Relaxed structures from a DFT study of a vacancy of Ti in free-standing monolayer TiS3

They can include metastable forms and reference structures, such as a clean host or a free molecule. Learned potentials proposed many of the starting structures, and made any amorphous part.

A slab (S240Ti79, charge +2), relaxed in r2SCAN+rVV10:
319
Lattice="27.2093 0 0 0 25.0337 0 0 0 22" pbc="T T F"
S 27.179 3.572 7.898
S 3.35 1.507 8.013
S 6.79 1.515 7.984
S 10.192 1.485 8.015
S 13.589 1.487 8.018
S 16.989 1.488 8.03
S 20.386 1.491 8.038
S 23.793 1.501 8.048
S 3.421 3.541 7.997
S 6.819 3.548 8.017
S 10.204 3.521 8.016
S 13.59 3.523 8.025
S 16.982 3.523 8.034
S 20.364 3.526 8.042
S 23.744 3.536 8.005
S 3.398 6.516 8.021
S 6.801 6.503 8.025
S 10.206 6.493 8.034
S 13.607 6.494 8.038
S 17.007 6.496 8.042
S 20.405 6.502 8.041
S 23.804 6.519 8.028
S 27.206 6.514 8.047
S 3.418 8.549 8.026
S 6.813 8.536 8.037
S 10.209 8.527 8.036
S 13.605 8.528 8.043
S 16.999 8.53 8.047
S 20.39 8.536 8.045
S 27.204 8.547 8.007
S 23.783 8.553 8.036
S 3.401 11.499 8.044
S 6.806 11.487 8.048
S 10.21 11.488 8.048
S 6.808 13.52 8.05
S 10.209 13.522 8.05
S 3.403 16.484 8.047
S 10.214 16.479 8.046
S 6.813 18.5 8.047
S 10.214 18.513 8.047
S 13.617 18.521 8.048
S 6.79 21.445 8.041
S 3.376 21.491 8.033
S 10.195 21.481 8.023
S 13.595 21.49 8.031
S 17 21.5 8.047
S 6.812 23.479 8.018
S 10.201 23.517 8.028
S 13.599 23.526 8.026
S 17.003 23.536 8.046
S 27.17 1.54 8.054
S -0.002 11.498 8.059
S 13.614 11.492 8.05
S 17.015 11.499 8.054
S 20.413 11.506 8.057
S 23.81 11.514 8.051
S 0.002 13.531 8.055
S 3.407 13.532 8.062
S 13.609 13.526 8.052
S 17.009 13.533 8.057
S 20.408 13.54 8.062
S 23.808 13.548 8.069
S 6.809 16.467 8.057
S 13.619 16.487 8.051
S 17.023 16.498 8.061
S 20.421 16.508 8.075
S 23.816 16.518 8.076
S 27.206 16.482 8.085
S 0.016 18.515 8.073
S 3.416 18.518 8.081
S 17.021 18.533 8.061
S 20.424 18.542 8.075
S 23.827 18.552 8.1
S 20.394 21.507 8.073
S 23.788 21.529 8.081
S 0.023 23.514 8.096
S 3.427 23.528 8.088
S 20.395 23.543 8.065
S 23.78 23.568 8.088
S 27.156 21.482 8.188
Ti 5.108 2.53 9.492
Ti 8.511 2.512 9.513
Ti 11.898 2.503 9.52
Ti 15.284 2.506 9.525
Ti 18.675 2.509 9.54
Ti 22.073 2.517 9.533
Ti 1.638 2.644 9.495
Ti 25.486 2.594 9.505
Ti 1.704 7.542 9.518
Ti 5.106 7.518 9.528
Ti 8.508 7.51 9.532
Ti 11.907 7.508 9.537
Ti 15.303 7.51 9.543
Ti 18.7 7.513 9.545
Ti 22.097 7.522 9.539
Ti 25.496 7.541 9.524
Ti 5.108 12.502 9.549
Ti 8.511 12.501 9.547
Ti 11.911 12.505 9.549
Ti 8.519 17.49 9.547
Ti 11.916 17.5 9.546
Ti 5.143 22.467 9.543
Ti 8.525 22.484 9.529
Ti 11.906 22.505 9.527
Ti 15.29 22.513 9.533
Ti 1.704 12.508 9.553
Ti 15.31 12.51 9.553
Ti 18.709 12.516 9.558
Ti 22.107 12.52 9.56
Ti 25.508 12.516 9.557
Ti 1.716 17.483 9.568
Ti 5.12 17.483 9.557
Ti 15.313 17.51 9.553
Ti 18.712 17.519 9.568
Ti 22.111 17.524 9.581
Ti 25.516 17.507 9.585
Ti 1.751 22.448 9.563
Ti 18.68 22.523 9.56
Ti 22.062 22.535 9.575
Ti 25.425 22.589 9.584
S 5.228 25.014 10.287
S 18.658 -0.002 10.435
S 5.104 4.995 10.415
S 8.506 4.999 10.42
S 11.9 4.998 10.426
S 15.296 5 10.433
S 18.693 5.001 10.438
S 22.088 5.006 10.43
S 1.723 5.055 10.391
S 25.471 5.052 10.394
S 1.704 10.014 10.439
S 5.106 10.002 10.441
S 8.507 10.002 10.441
S 11.907 10.004 10.443
S 15.307 10.008 10.446
S 18.706 10.012 10.448
S 22.104 10.016 10.447
S 25.505 10.019 10.441
S 8.511 15.003 10.45
S 11.912 15.008 10.448
S 8.514 20.004 10.438
S 11.908 20.013 10.433
S 15.307 20.02 10.442
S 1.75 25.021 10.383
S 8.484 25.016 10.397
S 11.868 25.019 10.406
S 15.255 25.024 10.406
S 22.032 0.005 10.47
S 1.708 15.003 10.464
S 5.109 14.999 10.456
S 15.313 15.015 10.452
S 18.713 15.023 10.461
S 22.113 15.026 10.468
S 25.511 15.015 10.47
S 1.73 19.969 10.484
S 5.112 20.002 10.458
S 18.709 20.032 10.462
S 22.114 20.038 10.482
S 25.524 20.033 10.514
S 25.58 25.017 10.468
S 27.186 2.699 11.2
S 3.39 2.486 11.279
S 6.8 2.491 11.279
S 10.193 2.489 11.292
S 13.584 2.492 11.297
S 16.975 2.497 11.304
S 20.378 2.497 11.317
S 23.789 2.512 11.288
S 0 7.521 11.29
S 3.402 7.502 11.299
S 6.803 7.497 11.3
S 10.203 7.499 11.307
S 13.602 7.501 11.312
S 17.001 7.503 11.316
S 20.403 7.506 11.315
S 23.804 7.514 11.307
S 0.002 12.505 11.327
S 3.408 12.498 11.322
S 6.809 12.5 11.32
S 10.209 12.504 11.32
S 13.609 12.508 11.322
S 17.008 12.513 11.327
S 20.409 12.518 11.331
S 23.809 12.515 11.332
S 3.421 17.491 11.336
S 6.817 17.503 11.323
S 10.214 17.508 11.319
S 13.61 17.515 11.321
S 17.008 17.523 11.331
S 20.411 17.532 11.347
S 6.806 22.507 11.312
S 10.195 22.516 11.304
S 13.588 22.521 11.305
S 16.982 22.527 11.319
S 0.013 17.492 11.352
S 23.815 17.53 11.356
S 0.027 22.3 11.375
S 3.39 22.511 11.36
S 20.388 22.545 11.353
S 23.782 22.544 11.358
Ti 23.907 0.016 11.963
Ti 3.698 24.997 11.957
Ti 20.313 0.011 12.211
Ti -0.003 5.036 12.151
Ti 3.402 5.003 12.191
Ti 6.805 5.005 12.187
Ti 10.204 5.005 12.195
Ti 13.599 5.003 12.202
Ti 16.995 5.005 12.208
Ti 20.398 5.008 12.207
Ti 23.805 5.02 12.192
Ti 0 9.999 12.21
Ti 3.404 9.995 12.212
Ti 6.807 9.999 12.211
Ti 10.208 10.002 12.213
Ti 13.607 10.006 12.216
Ti 17.006 10.009 12.219
Ti 20.405 10.01 12.219
Ti 23.805 10.007 12.216
Ti 0.006 14.984 12.238
Ti 3.413 14.982 12.233
Ti 6.815 14.993 12.223
Ti 10.214 15.001 12.22
Ti 13.611 15.007 12.221
Ti 17.008 15.012 12.227
Ti 20.407 15.015 12.235
Ti 23.808 15.004 12.24
Ti 6.832 19.993 12.217
Ti 10.22 20.004 12.208
Ti 13.605 20.013 12.21
Ti 16.995 20.02 12.223
Ti 20.391 20.028 12.242
Ti 6.883 25.028 12.183
Ti 10.215 25.027 12.187
Ti 13.576 25.025 12.185
Ti 16.933 25.027 12.173
Ti 0.026 19.903 12.301
Ti 3.436 19.96 12.253
Ti 23.799 20.007 12.261
S 1.24 0.24 12.362
S 0.355 23.484 13.012
S 5.028 1.012 13.631
S 1.697 3.902 13.594
S 25.542 3.952 13.623
S 8.484 1.014 13.696
S 11.869 1.011 13.689
S 15.239 1.013 13.685
S 18.563 1.019 13.713
S 5.107 3.984 13.691
S 8.503 3.98 13.685
S 11.901 3.981 13.697
S 15.304 3.984 13.706
S 18.718 3.989 13.712
S 22.138 3.977 13.678
S 1.699 5.936 13.739
S 5.099 6.017 13.682
S 8.494 6.013 13.697
S 11.891 6.016 13.701
S 15.287 6.018 13.705
S 18.685 6.022 13.705
S 22.088 6.01 13.715
S 25.496 5.985 13.717
S 1.702 8.945 13.676
S 5.106 8.977 13.711
S 8.508 8.979 13.708
S 11.908 8.984 13.712
S 15.307 8.988 13.715
S 18.708 8.99 13.718
S 22.11 8.987 13.713
S 25.512 8.97 13.697
S 1.703 10.978 13.74
S 5.103 11.011 13.71
S 8.502 11.013 13.714
S 11.903 11.018 13.715
S 15.303 11.022 13.718
S 18.705 11.024 13.719
S 22.107 11.021 13.719
S 25.51 11.004 13.723
S 1.713 13.941 13.709
S 5.119 13.972 13.728
S 8.517 13.982 13.721
S 11.913 13.989 13.72
S 15.309 13.994 13.723
S 18.706 13.997 13.73
S 22.106 14.002 13.744
S 25.513 13.977 13.738
S 5.11 16.005 13.726
S 8.51 16.016 13.72
S 11.908 16.023 13.719
S 15.306 16.028 13.723
S 18.707 16.031 13.731
S 22.112 16.036 13.727
S 25.517 16.011 13.734
S 5.154 18.97 13.733
S 8.53 18.989 13.716
S 11.913 18.997 13.712
S 15.3 19.002 13.718
S 18.695 19.011 13.734
S 5.127 21.004 13.733
S 8.516 21.023 13.709
S 11.906 21.032 13.707
S 15.296 21.037 13.716
S 18.695 21.046 13.731
S 22.106 21.074 13.713
S 5.065 24.004 13.655
S 8.506 24.007 13.693
S 11.887 24.008 13.691
S 15.269 24.012 13.694
S 18.631 24.032 13.738
S 1.708 15.974 13.757
S 1.774 18.906 13.759
S 22.098 19.039 13.782
S 25.51 18.984 13.801
S 1.722 20.944 13.784
S 25.51 21.019 13.764
S 21.679 1.03 14.005
S 24.568 0.975 14.066
S 21.754 24.096 14.101
S 24.383 24.052 14.102

A slab (S144Ti47), relaxed in rev-vdW-DF2:
191
Lattice="20.3789 0 0 0 19.9702 0 0 0 22" pbc="T T F"
S 6.779 1.481 8.094
S 10.187 1.475 8.095
S 13.587 1.478 8.101
S 3.383 3.499 8.146
S 6.782 3.538 8.122
S 10.175 3.533 8.1
S 13.568 3.536 8.104
S 20.368 3.529 8.118
S 6.782 6.463 8.138
S 10.186 6.461 8.135
S 13.589 6.46 8.145
S 3.394 8.507 8.141
S 6.785 8.52 8.147
S 10.183 8.517 8.137
S 13.582 8.516 8.141
S 20.372 8.509 8.147
S 0.006 11.443 8.147
S 6.796 11.436 8.142
S 10.195 11.435 8.137
S 13.593 11.433 8.147
S 16.985 11.446 8.141
S 6.789 13.492 8.146
S 10.192 13.492 8.135
S 13.597 13.489 8.138
S 0.011 16.422 8.118
S 6.809 16.417 8.105
S 10.203 16.42 8.101
S 13.596 16.414 8.122
S 16.996 16.454 8.146
S 6.791 18.475 8.102
S 10.192 18.477 8.095
S 13.6 18.471 8.093
S 3.341 1.443 8.199
S 17.011 1.471 8.172
S 16.978 3.529 8.154
S 3.384 6.45 8.169
S 16.986 6.464 8.156
S 20.374 6.453 8.186
S 16.974 8.52 8.157
S 3.405 11.432 8.157
S 0.004 13.499 8.186
S 3.393 13.488 8.157
S 16.995 13.502 8.169
S 3.401 16.424 8.155
S 3.367 18.481 8.173
S 17.038 18.51 8.2
S 20.374 1.479 8.257
S 0.005 18.473 8.257
Ti 5.102 2.502 9.626
Ti 8.49 2.5 9.601
Ti 11.878 2.502 9.6
Ti 15.262 2.509 9.614
Ti 8.487 7.487 9.637
Ti 11.883 7.488 9.637
Ti 8.495 12.465 9.637
Ti 11.892 12.466 9.637
Ti 5.116 17.443 9.616
Ti 8.5 17.451 9.6
Ti 11.888 17.453 9.601
Ti 15.277 17.451 9.626
Ti 1.673 2.568 9.718
Ti 18.683 2.568 9.705
Ti 1.698 7.497 9.662
Ti 5.091 7.487 9.65
Ti 15.279 7.488 9.652
Ti 18.672 7.499 9.663
Ti 1.706 12.453 9.663
Ti 5.099 12.464 9.652
Ti 15.288 12.465 9.65
Ti 18.681 12.455 9.662
Ti 1.695 17.383 9.706
Ti 18.705 17.384 9.717
S 5.092 4.994 10.537
S 8.485 4.991 10.518
S 11.877 4.993 10.517
S 15.268 4.997 10.536
S 5.094 9.977 10.549
S 8.491 9.976 10.539
S 11.887 9.977 10.539
S 15.284 9.976 10.549
S 5.11 14.956 10.537
S 8.501 14.96 10.518
S 11.893 14.962 10.518
S 15.286 14.958 10.537
S 5.186 19.957 10.478
S 8.51 19.961 10.471
S 11.868 19.962 10.471
S 15.193 19.966 10.477
S 18.634 0.035 10.619
S 1.709 5.02 10.557
S 18.653 5.024 10.56
S 1.7 9.973 10.555
S 18.678 9.979 10.555
S 1.725 14.928 10.561
S 18.669 14.932 10.557
S 1.747 19.918 10.62
S 3.441 2.507 11.43
S 6.809 2.493 11.394
S 10.182 2.494 11.38
S 13.554 2.497 11.392
S 16.902 2.509 11.43
S 0.006 2.673 11.42
S 3.397 7.489 11.437
S 6.793 7.482 11.421
S 10.184 7.483 11.414
S 13.574 7.485 11.421
S 16.971 7.484 11.439
S 20.373 7.495 11.441
S 0.005 12.457 11.441
S 3.407 12.468 11.44
S 6.805 12.467 11.422
S 10.195 12.47 11.414
S 13.586 12.47 11.421
S 16.981 12.463 11.436
S 20.372 17.278 11.421
S 3.477 17.444 11.432
S 16.938 17.446 11.43
S 6.825 17.455 11.393
S 10.197 17.458 11.38
S 13.57 17.459 11.394
Ti 3.621 0.003 12.3
Ti 13.52 0.002 12.268
Ti 3.396 4.99 12.339
Ti 6.79 4.984 12.305
Ti 10.178 4.984 12.294
Ti 13.566 4.988 12.303
Ti 16.959 4.982 12.337
Ti 20.371 5.013 12.344
Ti 0 9.976 12.338
Ti 3.399 9.978 12.334
Ti 6.795 9.976 12.321
Ti 10.189 9.976 12.315
Ti 13.583 9.977 12.321
Ti 16.98 9.974 12.334
Ti 0.008 14.938 12.345
Ti 3.419 14.97 12.337
Ti 6.813 14.964 12.304
Ti 10.2 14.968 12.294
Ti 13.589 14.968 12.305
Ti 16.983 14.961 12.339
Ti 16.759 19.949 12.297
Ti 6.859 19.951 12.268
Ti 10.19 19.961 12.25
S 19.036 0.521 12.726
S 1.341 19.433 12.727
S 5.321 1.011 13.839
S 8.593 1.017 13.772
S 11.91 1.018 13.787
S 18.654 3.875 13.769
S 1.68 3.952 13.837
S 5.084 3.953 13.818
S 8.474 3.952 13.802
S 11.859 3.951 13.796
S 15.24 3.961 13.823
S 1.718 6.026 13.827
S 5.12 6.009 13.824
S 8.499 6.009 13.801
S 11.875 6.008 13.804
S 15.257 6.018 13.814
S 5.101 8.944 13.823
S 8.494 8.948 13.82
S 11.883 8.947 13.817
S 18.676 8.917 13.802
S 15.276 8.951 13.832
S 1.702 11.033 13.802
S 5.102 11.001 13.833
S 8.495 11.005 13.818
S 11.885 11.004 13.82
S 15.278 11.008 13.823
S 5.122 13.935 13.815
S 8.504 13.945 13.805
S 11.879 13.944 13.801
S 15.258 13.943 13.824
S 18.661 13.925 13.827
S 5.138 15.991 13.824
S 8.52 16.001 13.797
S 11.904 16 13.802
S 15.295 16 13.818
S 18.697 15.998 13.838
S 1.724 16.074 13.771
S 8.47 18.935 13.787
S 11.786 18.936 13.772
S 15.059 18.941 13.837
S 2.01 0.992 13.865
S 15.276 1.02 13.853
S 18.656 5.933 13.907
S 1.699 8.975 13.863
S 18.679 10.976 13.863
S 1.722 14.017 13.907
S 5.103 18.932 13.856
S 18.369 18.962 13.864

A slab (S240Ti79), relaxed in r2SCAN+rVV10:
319
Lattice="27.2093 0 0 0 25.0337 0 0 0 22" pbc="T T F"
S 6.788 1.497 8.116
S 10.2 1.49 8.103
S 13.603 1.49 8.095
S 17.006 1.49 8.104
S 20.411 1.493 8.124
S 6.802 3.532 8.14
S 10.2 3.526 8.109
S 13.598 3.526 8.101
S 16.996 3.526 8.108
S 20.393 3.529 8.127
S 27.2 3.528 8.138
S 6.789 6.497 8.146
S 10.194 6.495 8.133
S 13.601 6.497 8.127
S 17.008 6.497 8.133
S 10.196 8.531 8.137
S 13.6 8.532 8.131
S 17.004 8.532 8.137
S 10.2 11.49 8.146
S 13.605 11.49 8.142
S 17.01 11.491 8.146
S 10.199 13.525 8.146
S 13.604 13.525 8.142
S 17.009 13.526 8.146
S 10.205 16.484 8.137
S 13.609 16.484 8.132
S 17.013 16.485 8.137
S 10.201 18.519 8.133
S 13.608 18.519 8.127
S 17.015 18.52 8.133
S 20.42 18.518 8.146
S 0.009 21.487 8.138
S 6.816 21.486 8.127
S 10.213 21.489 8.108
S 13.611 21.489 8.101
S 17.009 21.49 8.109
S 20.407 21.484 8.14
S 6.799 23.522 8.124
S 10.203 23.525 8.104
S 13.606 23.525 8.095
S 17.009 23.526 8.103
S 20.421 23.519 8.116
S 3.344 1.464 8.232
S 23.841 1.485 8.21
S 3.399 3.499 8.166
S 23.803 3.521 8.177
S 3.389 6.488 8.177
S 20.413 6.496 8.152
S 23.811 6.495 8.171
S 27.205 6.486 8.199
S 3.401 8.524 8.153
S 6.796 8.532 8.154
S 20.406 8.531 8.151
S 23.799 8.53 8.163
S 27.203 8.521 8.154
S 0.001 11.49 8.173
S 3.398 11.489 8.171
S 6.797 11.492 8.156
S 20.413 11.489 8.158
S 23.812 11.492 8.165
S -0.001 13.526 8.173
S 3.397 13.524 8.165
S 6.796 13.527 8.157
S 20.412 13.524 8.155
S 23.811 13.528 8.17
S 0.006 16.495 8.153
S 3.41 16.485 8.162
S 6.803 16.485 8.151
S 20.413 16.483 8.153
S 23.809 16.492 8.152
S 0.004 18.529 8.199
S 3.398 18.521 8.172
S 6.796 18.52 8.152
S 23.821 18.527 8.177
S 3.406 21.494 8.177
S 23.81 21.517 8.166
S 3.368 23.53 8.21
S 23.865 23.552 8.231
S -0.002 1.5 8.299
S 0.002 23.516 8.299
Ti 8.511 2.506 9.617
Ti 11.905 2.505 9.601
Ti 15.298 2.504 9.601
Ti 18.692 2.506 9.617
Ti 22.084 2.516 9.643
Ti 8.499 7.51 9.643
Ti 11.9 7.51 9.631
Ti 15.301 7.511 9.631
Ti 18.701 7.512 9.642
Ti 11.903 12.508 9.643
Ti 15.306 12.508 9.643
Ti 8.508 17.504 9.642
Ti 11.908 17.505 9.631
Ti 15.309 17.505 9.631
Ti 18.71 17.505 9.643
Ti 5.125 22.5 9.643
Ti 8.518 22.509 9.617
Ti 11.912 22.511 9.601
Ti 15.304 22.511 9.601
Ti 18.698 22.51 9.617
Ti 5.115 2.512 9.651
Ti 1.681 2.597 9.743
Ti 25.512 2.587 9.736
Ti 1.701 7.524 9.673
Ti 5.099 7.512 9.661
Ti 22.102 7.512 9.664
Ti 25.5 7.523 9.674
Ti 1.7 12.508 9.672
Ti 5.1 12.509 9.664
Ti 8.502 12.508 9.651
Ti 18.707 12.508 9.651
Ti 22.109 12.507 9.664
Ti 25.509 12.508 9.672
Ti 1.71 17.492 9.674
Ti 5.107 17.503 9.664
Ti 22.11 17.503 9.66
Ti 25.508 17.492 9.673
Ti 1.697 22.428 9.735
Ti 25.528 22.419 9.742
Ti 22.094 22.504 9.651
S 8.504 5.006 10.527
S 11.901 5.005 10.512
S 15.297 5.006 10.511
S 18.693 5.009 10.525
S 8.501 10.008 10.545
S 11.902 10.008 10.536
S 15.303 10.008 10.536
S 18.704 10.009 10.546
S 8.505 15.007 10.546
S 11.906 15.008 10.536
S 15.307 15.008 10.536
S 18.708 15.008 10.545
S 8.516 20.007 10.525
S 11.912 20.009 10.511
S 15.308 20.01 10.512
S 18.705 20.01 10.527
S 5.202 25.021 10.511
S 8.543 25.024 10.495
S 11.917 25.024 10.479
S 15.292 25.025 10.48
S 18.666 25.025 10.495
S 22.007 25.028 10.511
S 1.717 5.045 10.574
S 5.105 5.012 10.554
S 22.089 5.014 10.553
S 25.48 5.044 10.578
S 1.699 10.011 10.566
S 5.1 10.01 10.558
S 22.104 10.008 10.56
S 25.505 10.013 10.567
S 1.704 15.003 10.567
S 5.104 15.008 10.56
S 22.109 15.006 10.558
S 25.51 15.005 10.566
S 1.729 19.971 10.578
S 5.12 20.002 10.553
S 22.104 20.003 10.553
S 25.492 19.971 10.573
S 25.473 0.039 10.676
S 1.736 24.976 10.676
S 3.451 2.519 11.444
S 6.831 2.502 11.403
S 10.216 2.5 11.377
S 13.601 2.499 11.37
S 16.986 2.501 11.377
S 20.37 2.505 11.403
S 23.731 2.523 11.45
S 0.013 2.689 11.438
S 3.405 7.516 11.438
S 6.807 7.507 11.42
S 10.205 7.505 11.405
S 13.601 7.505 11.398
S 16.996 7.506 11.404
S 20.392 7.509 11.421
S 23.797 7.511 11.443
S 27.203 7.522 11.443
S 0 12.508 11.442
S 3.404 12.51 11.438
S 6.807 12.508 11.426
S 10.206 12.508 11.415
S 13.605 12.508 11.411
S 17.003 12.508 11.415
S 20.402 12.508 11.426
S 23.805 12.506 11.438
S 0.006 17.493 11.443
S 3.412 17.504 11.443
S 6.817 17.507 11.421
S 10.214 17.51 11.404
S 13.609 17.511 11.399
S 17.004 17.511 11.405
S 20.402 17.509 11.42
S 23.804 17.499 11.438
S 27.196 22.327 11.437
S 3.478 22.493 11.45
S 6.839 22.511 11.403
S 10.223 22.514 11.377
S 13.608 22.516 11.37
S 16.994 22.516 11.377
S 20.378 22.514 11.403
S 23.758 22.497 11.443
Ti 3.631 0.005 12.323
Ti 16.968 0 12.258
Ti 20.32 0.006 12.283
Ti 3.409 5.011 12.347
Ti 6.811 5.003 12.308
Ti 10.206 4.998 12.287
Ti 13.598 4.999 12.279
Ti 16.989 5.002 12.286
Ti 20.382 5.008 12.307
Ti 23.783 5.003 12.346
Ti 27.204 5.031 12.349
Ti -0.002 10.008 12.337
Ti 3.402 10.01 12.333
Ti 6.804 10.007 12.32
Ti 10.204 10.005 12.308
Ti 13.602 10.005 12.303
Ti 17 10.006 12.308
Ti 20.4 10.008 12.321
Ti 23.802 10.006 12.334
Ti 0.002 15.008 12.337
Ti 3.407 15.01 12.335
Ti 6.809 15.008 12.321
Ti 10.209 15.01 12.308
Ti 13.607 15.011 12.303
Ti 17.005 15.011 12.308
Ti 20.405 15.009 12.32
Ti 23.807 15.006 12.333
Ti 0.005 19.984 12.349
Ti 3.427 20.013 12.346
Ti 6.827 20.008 12.307
Ti 10.22 20.013 12.286
Ti 13.611 20.017 12.279
Ti 17.003 20.017 12.287
Ti 20.399 20.013 12.308
Ti 23.8 20.004 12.346
Ti 6.889 25.009 12.282
Ti 10.241 25.016 12.257
Ti 13.605 25.025 12.252
Ti 23.578 25.01 12.323
S 25.85 0.509 12.748
S 1.359 24.506 12.748
S 5.342 1.001 13.846
S 8.624 1.005 13.769
S 11.951 1.007 13.759
S 15.306 1.01 13.767
S 18.675 1.011 13.795
S 25.483 3.915 13.783
S 1.691 3.987 13.843
S 5.105 3.985 13.825
S 8.505 3.979 13.8
S 11.899 3.976 13.784
S 15.287 3.977 13.782
S 18.673 3.981 13.793
S 22.061 3.992 13.831
S 1.723 6.034 13.838
S 5.137 6.02 13.829
S 8.526 6.014 13.8
S 11.91 6.012 13.787
S 15.293 6.013 13.788
S 18.679 6.016 13.804
S 22.072 6.027 13.822
S 1.7 9.002 13.846
S 5.107 8.988 13.825
S 8.508 8.986 13.815
S 11.905 8.985 13.806
S 15.299 8.985 13.806
S 18.695 8.987 13.814
S 22.096 8.992 13.832
S 25.503 8.966 13.812
S 1.703 11.038 13.821
S 5.109 11.024 13.829
S 8.51 11.022 13.816
S 11.905 11.02 13.808
S 15.299 11.021 13.808
S 18.694 11.022 13.817
S 22.095 11.028 13.825
S 5.114 13.988 13.825
S 8.515 13.993 13.817
S 11.91 13.995 13.808
S 15.304 13.995 13.808
S 18.699 13.994 13.816
S 22.1 13.992 13.83
S 25.506 13.978 13.821
S 1.706 16.049 13.813
S 5.113 16.024 13.833
S 8.514 16.029 13.815
S 11.91 16.03 13.806
S 15.305 16.031 13.806
S 18.702 16.029 13.815
S 22.103 16.027 13.826
S 25.509 16.014 13.847
S 5.137 18.988 13.822
S 8.531 18.999 13.804
S 11.916 19.003 13.788
S 15.299 19.004 13.787
S 18.683 19.001 13.8
S 22.072 18.995 13.828
S 25.486 18.981 13.837
S 5.148 21.023 13.831
S 8.536 21.035 13.793
S 11.922 21.038 13.782
S 15.31 21.04 13.784
S 18.704 21.037 13.8
S 22.104 21.031 13.825
S 25.518 21.028 13.843
S 1.726 21.101 13.783
S 8.534 24.005 13.795
S 11.903 24.005 13.767
S 15.258 24.009 13.759
S 18.585 24.011 13.769
S 21.868 24.015 13.846
S 2.024 0.98 13.882
S 22.075 1.01 13.867
S 25.485 5.951 13.905
S 25.503 11.002 13.857
S 1.706 14.014 13.858
S 1.724 19.064 13.905
S 5.134 24.006 13.867
S 25.185 24.035 13.882
